Relaxed structures from a DFT study of CH2N adsorbed on Si/Ti-terminated C54-TiSi2(131) (axes a < b < c)

They can include metastable forms and reference structures, such as a clean host or a free molecule. Learned potentials proposed many of the starting structures, and made any amorphous part.

A slab (CH2NSi48Ti24), relaxed in rev-vdW-DF2 with the first 36 atoms held:
76
Lattice="11.2998 0 0 -0.3276 9.7828 0 0 0 22.5" pbc="T T F"
Ti 2.534 0.134 6.02
Si -0.004 1.211 6
Si 8.731 2.317 6.04
Ti 6.192 3.394 6.02
Si 3.653 4.472 6
Si 1.088 5.578 6.04
Ti 9.849 6.655 6.02
Si 7.311 7.733 6
Si 4.746 8.839 6.04
Si 6.667 0.95 6.576
Si 4.103 2.057 6.615
Ti 1.564 3.134 6.596
Si 10.325 4.211 6.576
Si 7.76 5.317 6.615
Ti 5.221 6.395 6.596
Si 2.682 7.472 6.576
Si 0.117 8.578 6.615
Ti 8.879 9.656 6.596
Si 4.083 0.167 8.302
Si 1.518 1.274 8.342
Ti 10.279 2.351 8.322
Si 7.74 3.428 8.302
Si 5.175 4.535 8.342
Ti 2.636 5.612 8.322
Si 0.098 6.689 8.302
Si 8.832 7.796 8.342
Ti 6.294 8.873 8.322
Si 8.189 1.013 8.918
Ti 5.651 2.09 8.898
Si 3.112 3.168 8.878
Si 0.547 4.274 8.918
Ti 9.308 5.351 8.898
Si 6.769 6.428 8.878
Si 4.204 7.535 8.918
Ti 1.666 8.612 8.898
Si 10.427 9.69 8.878
Si 0.514 2.381 10.614
Si 4.165 5.655 10.624
Si 7.83 8.908 10.619
Si 5.595 0.243 10.661
Ti 3.039 1.32 10.662
Si 9.261 3.523 10.682
Ti 6.704 4.592 10.68
Si 1.613 6.777 10.679
Ti 10.361 7.845 10.676
Ti 9.716 1.042 11.243
Si 7.204 2.142 11.156
Ti 2.081 4.303 11.218
Si 10.884 5.414 11.181
Ti 5.738 7.554 11.214
Si 3.236 8.663 11.183
Si 0.945 0.002 11.294
Si 4.584 3.27 11.257
Si 8.263 6.526 11.29
Si 4.623 1.28 12.824
Ti 10.84 3.563 12.881
Si 8.329 4.577 12.939
Ti 3.162 6.796 12.89
Si 0.705 7.795 12.9
Si 9.337 8.956 12.945
Ti 7.129 0.328 12.955
Si 1.996 2.459 12.976
Si 5.641 5.715 12.968
Si 8.895 2.19 13.443
Si 0.025 1.052 13.515
Ti 6.217 3.182 13.54
Si 3.621 4.296 13.477
Ti 9.874 6.526 13.462
Si 7.274 7.567 13.493
Si 4.752 8.646 13.516
Ti 2.226 9.771 13.457
Si 1.118 5.384 13.552
N 7.543 1.645 14.436
C 6.906 2.36 15.452
H 6.136 1.805 16.003
H 7.518 3.041 16.058

A slab (CH2NSi48Ti24), relaxed in rev-vdW-DF2 with the first 36 atoms held:
76
Lattice="11.2998 0 0 -0.3276 9.7828 0 0 0 22.5" pbc="T T F"
Ti 2.534 0.134 6.02
Si -0.004 1.211 6
Si 8.731 2.317 6.04
Ti 6.192 3.394 6.02
Si 3.653 4.472 6
Si 1.088 5.578 6.04
Ti 9.849 6.655 6.02
Si 7.311 7.733 6
Si 4.746 8.839 6.04
Si 6.667 0.95 6.576
Si 4.103 2.057 6.615
Ti 1.564 3.134 6.596
Si 10.325 4.211 6.576
Si 7.76 5.317 6.615
Ti 5.221 6.395 6.596
Si 2.682 7.472 6.576
Si 0.117 8.578 6.615
Ti 8.879 9.656 6.596
Si 4.083 0.167 8.302
Si 1.518 1.274 8.342
Ti 10.279 2.351 8.322
Si 7.74 3.428 8.302
Si 5.175 4.535 8.342
Ti 2.636 5.612 8.322
Si 0.098 6.689 8.302
Si 8.832 7.796 8.342
Ti 6.294 8.873 8.322
Si 8.189 1.013 8.918
Ti 5.651 2.09 8.898
Si 3.112 3.168 8.878
Si 0.547 4.274 8.918
Ti 9.308 5.351 8.898
Si 6.769 6.428 8.878
Si 4.204 7.535 8.918
Ti 1.666 8.612 8.898
Si 10.427 9.69 8.878
Si 0.516 2.388 10.626
Si 4.169 5.651 10.626
Si 7.835 8.906 10.608
Si 5.608 0.257 10.675
Ti 3.047 1.325 10.671
Si 9.254 3.515 10.681
Ti 6.706 4.593 10.675
Si 1.606 6.764 10.669
Ti 10.353 7.846 10.663
Ti 9.724 1.042 11.226
Si 7.226 2.155 11.178
Ti 2.083 4.295 11.249
Si 10.871 5.4 11.184
Ti 5.745 7.559 11.227
Si 3.223 8.665 11.167
Si 0.938 0.008 11.256
Si 4.611 3.258 11.256
Si 8.267 6.524 11.295
Si 0.625 7.822 12.824
Ti 7.178 0.298 12.869
Si 4.66 1.299 12.923
Ti 10.796 3.52 12.889
Si 8.338 4.543 12.913
Si 5.703 5.714 12.949
Si 1.97 2.427 12.975
Ti 3.132 6.85 12.969
Si 9.313 8.986 12.985
Si 3.676 4.257 13.431
Si 4.863 8.747 13.435
Si -0.019 1.039 13.514
Si 8.74 2.13 13.537
Ti 6.203 3.263 13.453
Si 1.029 5.409 13.476
Ti 9.86 6.517 13.459
Si 7.32 7.595 13.525
Ti 2.249 9.676 13.482
N 3.505 8.323 14.506
C 3.366 7.156 15.231
H 4.264 6.705 15.669
H 2.443 7.038 15.807

A slab (CH2NSi48Ti24), relaxed in rev-vdW-DF2 with the first 36 atoms held:
76
Lattice="11.2998 0 0 -0.3276 9.7828 0 0 0 22.5" pbc="T T F"
Ti 2.534 0.134 6.02
Si -0.004 1.211 6
Si 8.731 2.317 6.04
Ti 6.192 3.394 6.02
Si 3.653 4.472 6
Si 1.088 5.578 6.04
Ti 9.849 6.655 6.02
Si 7.311 7.733 6
Si 4.746 8.839 6.04
Si 6.667 0.95 6.576
Si 4.103 2.057 6.615
Ti 1.564 3.134 6.596
Si 10.325 4.211 6.576
Si 7.76 5.317 6.615
Ti 5.221 6.395 6.596
Si 2.682 7.472 6.576
Si 0.117 8.578 6.615
Ti 8.879 9.656 6.596
Si 4.083 0.167 8.302
Si 1.518 1.274 8.342
Ti 10.279 2.351 8.322
Si 7.74 3.428 8.302
Si 5.175 4.535 8.342
Ti 2.636 5.612 8.322
Si 0.098 6.689 8.302
Si 8.832 7.796 8.342
Ti 6.294 8.873 8.322
Si 8.189 1.013 8.918
Ti 5.651 2.09 8.898
Si 3.112 3.168 8.878
Si 0.547 4.274 8.918
Ti 9.308 5.351 8.898
Si 6.769 6.428 8.878
Si 4.204 7.535 8.918
Ti 1.666 8.612 8.898
Si 10.427 9.69 8.878
Si 0.51 2.398 10.603
Si 4.166 5.648 10.641
Si 7.835 8.921 10.623
Si 5.608 0.256 10.681
Ti 3.042 1.329 10.684
Si 9.245 3.516 10.671
Ti 6.702 4.591 10.678
Si 1.598 6.775 10.684
Ti 10.363 7.857 10.704
Si 10.852 5.398 11.147
Si 3.228 8.664 11.146
Ti 9.729 1.048 11.221
Si 7.223 2.151 11.188
Si 4.641 3.233 11.188
Ti 5.756 7.569 11.194
Si 0.944 0.023 11.272
Ti 2.075 4.305 11.257
Si 8.257 6.533 11.289
Ti 7.139 0.294 12.892
Si 4.668 1.328 12.933
Si 1.946 2.438 12.946
Ti 10.787 3.53 12.862
Si 8.341 4.554 12.908
Si 5.677 5.729 12.92
Ti 3.156 6.83 12.927
Si 0.683 7.839 12.895
Si 9.279 9.003 12.994
Ti 2.564 0.002 13.435
Ti 6.204 3.28 13.44
Ti 9.858 6.536 13.432
Si 4.765 8.689 13.411
Si 11.248 1.054 13.517
Si 8.738 2.13 13.536
Si 3.669 4.185 13.486
Si 1.012 5.397 13.535
Si 7.288 7.595 13.502
N 2.62 5.374 14.461
C 3.13 6.422 15.201
H 4.117 6.285 15.651
H 2.417 7.028 15.768
